Relaxed point defects in NTiC2TaHf (P63mc)

Each is one defect in a periodic cell, named by the atoms that it adds and removes. Nearby atoms may have rearranged, and its site needn't be the most stable one. Unless it was free, the lattice is the bulk crystal's, which may come from another functional.

Cu in place of one Hf atom (C36CuHf17N18Ta18Ti18), relaxed in r2SCAN:
108
Lattice="-9.4281 0 0 4.7141 -8.165 0 0 0 15.4299" pbc="T T T"
Ti -4.712 -6.349 1.28
Ti -1.57 -6.347 1.287
Ti 1.574 -6.346 1.287
Ti -6.285 -3.63 1.287
Ti -3.138 -3.629 1.287
Ti 0.002 -3.628 1.29
Ti -7.857 -0.907 1.287
Ti -4.712 -0.906 1.288
Ti -1.566 -0.907 1.287
C -3.137 -7.258 2.368
C 0.002 -7.254 2.373
C 3.142 -7.258 2.368
C -4.712 -4.531 2.368
C -1.566 -4.533 2.381
C 1.57 -4.533 2.381
C -6.286 -1.815 2.373
C -3.138 -1.815 2.373
C 0.002 -1.817 2.381
Ta -6.284 -5.442 3.707
Ta -3.14 -5.442 3.707
Ta 0.002 -5.441 3.717
Ta -7.855 -2.721 3.717
Ta -4.712 -2.705 3.696
Ta -1.568 -2.721 3.717
Ta -9.426 0.001 3.707
Ta -6.27 -0.006 3.696
Ta -3.154 -0.007 3.696
C -3.124 -7.266 5.011
C 3.129 -7.266 5.011
C -4.712 -4.516 5.011
C 0.002 -7.246 5.052
C -1.577 -4.539 5.051
C 1.581 -4.539 5.051
C -6.292 -1.818 5.052
C -3.132 -1.818 5.052
C 0.002 -1.804 5.051
Cu -4.712 -6.35 5.906
Hf -1.623 -6.348 6.338
Hf 1.627 -6.348 6.337
Hf -6.258 -3.675 6.338
Hf -3.166 -3.675 6.338
Hf 0.002 -3.628 6.343
Hf -7.883 -0.86 6.338
Hf -4.712 -0.906 6.314
Hf -1.541 -0.86 6.337
N -1.579 -8.158 7.669
N 1.583 -8.158 7.67
N 0.003 -5.443 7.681
N -7.854 -2.72 7.681
N -4.712 -2.731 7.67
N -1.569 -2.72 7.681
N -3.065 -5.399 7.755
N 3.07 -5.399 7.755
N 0.002 -0.085 7.755
Ti -3.17 -7.239 8.958
Ti 0.002 -7.243 8.996
Ti 3.175 -7.239 8.957
Ti -4.711 -4.569 8.957
Ti -1.573 -4.537 9.003
Ti 1.578 -4.537 9.002
Ti -6.295 -1.82 8.996
Ti -3.129 -1.82 8.996
Ti 0.002 -1.809 9.002
C -1.57 -6.353 10.102
C 1.575 -6.353 10.102
C -4.712 -6.349 10.092
C -6.279 -3.626 10.102
C -3.144 -3.626 10.102
C 0.002 -3.628 10.12
C -7.851 -0.903 10.102
C -4.712 -0.906 10.089
C -1.572 -0.903 10.102
Ta -1.568 -8.164 11.427
Ta 1.573 -8.164 11.427
Ta -6.285 -5.441 11.426
Ta -3.139 -5.441 11.427
Ta 0.002 -5.444 11.438
Ta -7.853 -2.719 11.438
Ta -4.712 -2.72 11.427
Ta -1.57 -2.719 11.438
Ta -9.426 0 11.426
C -1.57 -6.35 12.764
C 1.575 -6.35 12.764
C -4.712 -6.349 12.759
C -6.282 -3.628 12.764
C -3.142 -3.628 12.764
C 0.002 -3.628 12.767
C -7.854 -0.905 12.764
C -4.712 -0.906 12.763
C -1.569 -0.905 12.764
Hf -3.14 -7.256 14.038
Hf 0.002 -7.258 14.041
Hf 3.145 -7.256 14.038
Hf -4.712 -4.535 14.038
Hf -1.57 -4.535 14.043
Hf 1.574 -4.535 14.043
Hf -6.282 -1.813 14.041
Hf -3.141 -1.813 14.041
Hf 0.002 -1.813 14.043
N -4.712 -8.161 15.383
N -1.568 -8.164 15.383
N 1.573 -8.164 15.382
N -6.281 -5.443 15.383
N -3.143 -5.443 15.383
N 0.002 -5.441 15.386
N -7.855 -2.721 15.386
N -4.712 -2.72 15.383
N -1.569 -2.721 15.386

Cu in place of one Ti atom (C36CuHf18N18Ta18Ti17), relaxed in r2SCAN:
108
Lattice="-9.4281 0 0 4.7141 -8.165 0 0 0 15.4299" pbc="T T T"
Ti -1.604 -6.358 1.278
Ti 1.604 -6.358 1.278
Ti -6.263 -3.653 1.278
Ti -3.165 -3.653 1.278
Ti 0 -3.629 1.252
Ti -7.867 -0.876 1.278
Ti -4.714 -0.907 1.293
Ti -1.561 -0.876 1.278
Cu -4.714 -6.351 1.499
C -3.108 -7.278 2.396
C 0 -7.253 2.379
C 3.108 -7.278 2.396
C -4.714 -4.496 2.396
C -1.573 -4.537 2.374
C 1.573 -4.537 2.374
C -6.289 -1.817 2.379
C -3.139 -1.817 2.379
C 0 -1.812 2.374
Ta -4.714 -8.163 3.702
Ta -6.283 -5.444 3.702
Ta -3.145 -5.444 3.702
Ta 0 -5.438 3.703
Ta -4.714 -2.696 3.731
Ta -1.566 -2.725 3.703
Ta 1.566 -2.725 3.703
Ta -6.263 -0.013 3.731
Ta -3.165 -0.013 3.731
C -3.141 -7.259 5.043
C 3.141 -7.259 5.043
C -4.714 -4.534 5.043
C -1.571 -4.536 5.043
C 1.571 -4.536 5.043
C 0 -1.814 5.043
C 0 -7.257 5.054
C -6.286 -1.815 5.054
C -3.142 -1.815 5.054
Hf -4.714 -6.351 6.32
Hf -1.572 -6.348 6.316
Hf 1.572 -6.348 6.316
Hf -6.287 -3.631 6.316
Hf -3.141 -3.631 6.316
Hf 0 -3.629 6.317
Hf -7.859 -0.907 6.316
Hf -4.714 -0.907 6.334
Hf -1.569 -0.907 6.316
N -4.714 -8.162 7.671
N -6.282 -5.445 7.671
N -3.146 -5.445 7.671
N 0 -5.443 7.67
N -4.714 -2.721 7.675
N -1.571 -2.722 7.67
N 1.571 -2.722 7.67
N -6.285 0 7.675
N -3.143 0 7.675
Ti -3.143 -7.257 8.996
Ti 0 -7.259 8.997
Ti 3.143 -7.257 8.996
Ti -4.714 -4.537 8.996
Ti -1.573 -4.537 8.992
Ti 1.573 -4.537 8.992
Ti -6.285 -1.814 8.997
Ti -3.144 -1.814 8.997
Ti 0 -1.813 8.992
C -4.714 -6.351 10.093
C -1.574 -6.351 10.087
C 1.574 -6.351 10.087
C -6.284 -3.631 10.087
C -3.144 -3.631 10.087
C 0 -3.629 10.081
C -7.858 -0.905 10.087
C -4.714 -0.907 10.09
C -1.571 -0.905 10.087
Ta -4.714 -8.163 11.425
Ta -6.284 -5.444 11.425
Ta -3.145 -5.444 11.425
Ta 0 -5.448 11.408
Ta -7.852 -2.719 11.408
Ta -4.714 -2.723 11.423
Ta -1.576 -2.719 11.408
Ta -6.286 0.001 11.423
Ta -3.142 0.001 11.423
C 0 -3.629 12.716
C -4.714 -6.351 12.768
C -1.575 -6.358 12.753
C 1.575 -6.358 12.753
C -6.278 -3.628 12.753
C -3.151 -3.628 12.753
C -7.852 -0.901 12.753
C -4.714 -0.907 12.76
C -1.576 -0.901 12.753
Hf 0 -7.25 14.041
Hf -1.564 -4.532 14.02
Hf 1.564 -4.532 14.02
Hf -6.292 -1.818 14.041
Hf -3.136 -1.818 14.041
Hf 0 -1.823 14.02
Hf -3.158 -7.249 14.086
Hf 3.158 -7.249 14.086
Hf -4.714 -4.554 14.086
N -3.063 -5.397 15.314
N 3.063 -5.397 15.314
N 0 -0.092 15.314
N -1.573 -8.164 15.39
N 1.573 -8.164 15.39
N 0 -5.433 15.364
N -4.714 -2.723 15.39
N -1.562 -2.727 15.364
N 1.562 -2.727 15.364

Cu in place of one Ta atom (C36CuHf18N18Ta17Ti18), relaxed in r2SCAN:
108
Lattice="-9.4281 0 0 4.7141 -8.165 0 0 0 15.4299" pbc="T T T"
Ti -4.712 -6.413 1.311
Ti -1.544 -6.335 1.254
Ti 1.548 -6.335 1.254
Ti 0.002 -3.657 1.254
Ti -6.282 -3.627 1.273
Ti -3.141 -3.627 1.273
Ti -7.91 -0.874 1.311
Ti -4.711 -0.907 1.273
Ti -1.514 -0.874 1.311
C -3.095 -7.23 2.338
C 3.1 -7.23 2.338
C 0.002 -1.865 2.338
C 0.002 -7.254 2.368
C -4.712 -4.552 2.391
C -1.567 -4.536 2.368
C 1.572 -4.536 2.368
C -6.298 -1.804 2.391
C -3.125 -1.805 2.391
Ta -1.572 -8.147 3.705
Ta 1.577 -8.147 3.705
Ta -3.127 -5.454 3.705
Ta 3.132 -5.453 3.705
Ta 0.002 -5.442 3.712
Ta -4.712 -2.72 3.71
Ta -1.553 -2.726 3.705
Ta 1.558 -2.726 3.705
Cu -4.711 -8.164 4.151
C -4.712 -4.541 5.033
C -6.288 -1.81 5.033
C -3.135 -1.81 5.033
C 0.002 -7.254 5.055
C -3.102 -7.235 5.052
C 3.108 -7.235 5.051
C -1.567 -4.536 5.055
C 1.572 -4.536 5.055
C 0.003 -1.856 5.051
Hf -4.712 -6.353 6.3
Hf -1.563 -6.346 6.339
Hf 1.568 -6.346 6.339
Hf -6.283 -3.628 6.319
Hf -3.14 -3.628 6.319
Hf 0.002 -3.635 6.339
Hf -7.858 -0.904 6.3
Hf -4.712 -0.905 6.319
Hf -1.565 -0.904 6.299
N -4.712 -8.164 7.667
N -6.283 -5.439 7.672
N -3.141 -5.439 7.671
N 0.003 -5.442 7.685
N -7.852 -2.721 7.672
N -4.712 -2.72 7.664
N -1.572 -2.721 7.671
N -6.281 -0.001 7.671
N -3.142 -0.001 7.671
Ti -3.144 -7.258 8.99
Ti 0.002 -7.257 9
Ti 3.148 -7.258 8.99
Ti -4.712 -4.537 8.992
Ti -1.57 -4.535 9
Ti 1.574 -4.535 8.999
Ti -6.285 -1.812 8.992
Ti -3.139 -1.812 8.992
Ti 0.002 -1.809 8.99
C -4.712 -6.351 10.088
C -1.572 -6.351 10.089
C 1.576 -6.351 10.089
C -6.282 -3.627 10.087
C -3.142 -3.627 10.087
C 0.002 -3.624 10.089
C -7.856 -0.905 10.088
C -4.712 -0.907 10.087
C -1.568 -0.905 10.088
Ta -4.712 -8.164 11.423
Ta -6.281 -5.442 11.418
Ta -3.143 -5.442 11.419
Ta 0.002 -5.442 11.415
Ta -7.853 -2.718 11.419
Ta -4.712 -2.72 11.42
Ta -1.57 -2.719 11.419
Ta -6.284 -0.001 11.419
Ta -3.139 -0.001 11.419
C -1.573 -6.351 12.747
C 1.577 -6.351 12.747
C 0.002 -3.624 12.747
C -4.712 -6.35 12.759
C -6.279 -3.625 12.753
C -3.145 -3.625 12.753
C -7.855 -0.906 12.759
C -4.712 -0.911 12.753
C -1.569 -0.906 12.759
Hf -3.137 -7.254 14.045
Hf 0.002 -7.256 14.026
Hf 3.141 -7.254 14.045
Hf -4.712 -4.539 14.045
Hf -1.569 -4.535 14.026
Hf 1.573 -4.535 14.026
Hf -6.286 -1.811 14.045
Hf -3.137 -1.811 14.045
Hf 0.002 -1.817 14.045
N 0.002 -5.442 15.342
N -4.712 -8.164 15.4
N -1.556 -8.159 15.367
N 1.561 -8.159 15.367
N -3.13 -5.433 15.367
N 3.135 -5.433 15.368
N -4.712 -2.72 15.391
N -1.572 -2.734 15.367
N 1.576 -2.734 15.368

Cu in place of one C atom (C35CuHf18N18Ta18Ti18), relaxed in r2SCAN:
108
Lattice="-9.4281 0 0 4.7141 -8.165 0 0 0 15.4299" pbc="T T T"
Ti -4.867 -6.262 1.174
Ti -1.418 -6.262 1.174
Ti -7.857 -1.084 1.174
Ti 1.571 -6.361 1.286
Ti -6.276 -3.623 1.286
Ti -3.143 -3.641 1.279
Ti -0.009 -3.623 1.286
Ti -4.725 -0.901 1.279
Ti -1.56 -0.901 1.279
Cu -3.143 -7.258 2.286
C 0.017 -7.258 2.382
C 3.126 -7.258 2.382
C -4.722 -4.521 2.382
C -1.563 -4.521 2.382
C 1.571 -4.536 2.392
C -6.277 -1.829 2.382
C -3.143 -1.814 2.375
C -0.009 -1.829 2.382
Ta -6.274 -5.45 3.719
Ta -0.011 -5.45 3.719
Ta -7.857 -2.709 3.719
Ta -4.71 -2.719 3.719
Ta -1.575 -2.719 3.719
Ta -3.143 -0.004 3.719
Ta -3.143 -5.338 3.784
Ta -6.195 -0.052 3.784
Ta -0.091 -0.052 3.784
C -3.143 -7.258 4.974
C 1.571 -4.536 5.041
C 0.015 -7.261 5.074
C 3.128 -7.261 5.074
C -4.719 -4.522 5.074
C -1.567 -4.522 5.074
C -6.276 -1.826 5.074
C -3.143 -1.814 5.072
C -0.01 -1.826 5.074
Hf -4.702 -6.358 6.319
Hf -1.584 -6.358 6.319
Hf 1.571 -6.349 6.339
Hf -6.287 -3.63 6.339
Hf -3.143 -3.626 6.347
Hf 0.001 -3.63 6.339
Hf -7.857 -0.893 6.319
Hf -4.711 -0.909 6.347
Hf -1.574 -0.909 6.347
N -4.712 -8.164 7.687
N -1.573 -8.164 7.687
N 1.571 -8.163 7.688
N -6.282 -5.445 7.685
N -3.143 -5.446 7.687
N -0.004 -5.445 7.685
N -7.857 -2.718 7.685
N -4.716 -2.723 7.688
N -1.569 -2.723 7.688
Ti -3.143 -7.258 8.997
Ti -0.002 -7.254 8.997
Ti 3.145 -7.254 8.997
Ti -4.716 -4.54 8.997
Ti -1.569 -4.54 8.997
Ti 1.571 -4.536 8.998
Ti -6.29 -1.815 8.997
Ti -3.143 -1.814 9.003
Ti 0.004 -1.815 8.997
C -4.713 -6.351 10.095
C -1.572 -6.351 10.095
C 1.571 -6.351 10.089
C -6.285 -3.629 10.089
C -3.143 -3.632 10.09
C 0 -3.629 10.089
C -7.857 -0.906 10.095
C -4.716 -0.906 10.09
C -1.569 -0.906 10.09
Ta -4.712 -8.164 11.421
Ta -1.573 -8.164 11.421
Ta -3.143 -5.445 11.421
Ta -0.001 -5.444 11.415
Ta 3.143 -5.444 11.415
Ta -4.713 -2.721 11.419
Ta -1.573 -2.721 11.419
Ta 1.571 -2.721 11.415
Ta -3.143 -0.001 11.419
C 1.571 -6.351 12.744
C -6.285 -3.629 12.744
C -3.143 -3.622 12.745
C 0 -3.629 12.744
C -4.708 -0.911 12.745
C -1.577 -0.911 12.745
C -4.71 -6.353 12.759
C -1.575 -6.353 12.759
C -7.857 -0.903 12.759
Hf 0 -7.267 14.021
Hf 3.143 -7.267 14.021
Hf -4.706 -4.532 14.021
Hf -1.579 -4.532 14.021
Hf 1.571 -4.536 14.027
Hf -6.278 -1.81 14.021
Hf -3.143 -1.814 14.039
Hf -0.008 -1.81 14.021
Hf -3.143 -7.258 14.063
N -3.143 -5.41 15.358
N 0.018 -5.433 15.361
N 3.124 -5.433 15.361
N -4.713 -2.721 15.379
N -1.572 -2.721 15.379
N 1.571 -2.743 15.361
N -6.256 -0.017 15.358
N -3.143 -0.001 15.379
N -0.029 -0.017 15.358

Cu in place of one N atom (C36CuHf18N17Ta18Ti18), relaxed in r2SCAN:
108
Lattice="-9.4281 0 0 4.7141 -8.165 0 0 0 15.4299" pbc="T T T"
Cu -4.712 -8.164 0.211
Ti -1.58 -6.355 1.305
Ti 1.584 -6.355 1.305
Ti -4.712 -6.133 1.307
Ti -6.3 -3.637 1.265
Ti -3.124 -3.637 1.265
Ti 0.002 -3.615 1.305
Ti -7.668 -1.014 1.307
Ti -1.756 -1.014 1.307
Ti -4.712 -0.887 1.265
C -3.135 -7.253 2.354
C 0.002 -7.251 2.389
C 3.14 -7.253 2.354
C -4.712 -4.492 2.424
C -1.564 -4.537 2.389
C 1.569 -4.537 2.389
C -6.246 -1.835 2.424
C -3.177 -1.835 2.424
C 0.002 -1.819 2.354
Ta -4.712 -8.164 3.661
Ta -1.564 -8.159 3.727
Ta 1.568 -8.159 3.727
Ta -3.134 -5.44 3.727
Ta 0.002 -5.442 3.72
Ta 3.138 -5.44 3.727
Ta -4.712 -2.72 3.741
Ta -1.568 -2.727 3.727
Ta 1.573 -2.727 3.727
C -3.141 -7.257 5.037
C 3.146 -7.257 5.037
C 0.002 -1.812 5.037
C 0.002 -7.254 5.056
C -4.712 -4.537 5.06
C -1.566 -4.536 5.056
C 1.571 -4.536 5.056
C -6.285 -1.812 5.06
C -3.138 -1.812 5.06
Hf -4.712 -6.353 6.316
Hf -1.568 -6.348 6.327
Hf 1.573 -6.349 6.327
Hf -6.283 -3.628 6.325
Hf -3.14 -3.628 6.325
Hf 0.002 -3.629 6.327
Hf -7.858 -0.904 6.316
Hf -4.712 -0.906 6.325
Hf -1.566 -0.904 6.316
N -4.712 -8.164 7.669
N -1.573 -8.164 7.67
N 1.577 -8.164 7.67
N -6.281 -5.445 7.67
N -3.142 -5.445 7.67
N 0.002 -5.442 7.669
N -7.856 -2.717 7.67
N -4.712 -2.72 7.678
N -1.567 -2.717 7.67
Ti -3.141 -7.257 8.991
Ti 0.002 -7.255 8.993
Ti 3.145 -7.257 8.991
Ti -4.712 -4.532 8.988
Ti -1.568 -4.535 8.993
Ti 1.573 -4.535 8.993
Ti -6.281 -1.815 8.988
Ti -3.143 -1.815 8.988
Ti 0.002 -1.813 8.991
C -4.712 -6.349 10.085
C -1.57 -6.35 10.08
C 1.574 -6.35 10.08
C -6.28 -3.626 10.081
C -3.143 -3.626 10.082
C 0.002 -3.627 10.08
C -7.855 -0.906 10.085
C -4.712 -0.909 10.082
C -1.569 -0.906 10.085
Ta -4.712 -8.164 11.418
Ta -6.285 -5.438 11.407
Ta -3.139 -5.438 11.407
Ta 0.002 -5.442 11.41
Ta -7.851 -2.724 11.407
Ta -4.712 -2.72 11.411
Ta -1.572 -2.724 11.407
Ta -6.278 0 11.407
Ta -3.145 0 11.407
C -4.712 -6.346 12.742
C -1.558 -6.343 12.739
C 1.563 -6.343 12.738
C -6.283 -3.628 12.748
C -3.14 -3.628 12.748
C 0.002 -3.64 12.738
C -7.852 -0.908 12.742
C -4.712 -0.906 12.748
C -1.572 -0.908 12.742
Hf -3.083 -7.223 13.979
Hf 3.087 -7.223 13.979
Hf -4.712 -4.536 14.018
Hf 0.002 -1.88 13.979
Hf -6.284 -1.812 14.018
Hf -3.139 -1.812 14.018
Hf 0.002 -7.265 14.056
Hf -1.576 -4.531 14.056
Hf 1.581 -4.531 14.056
N -6.283 -5.408 15.388
N -3.141 -5.408 15.388
N 0.002 -5.442 15.375
N -7.825 -2.737 15.388
N -4.712 -2.72 15.369
N -1.599 -2.737 15.388
N -6.253 -0.016 15.388
N -3.17 -0.016 15.388
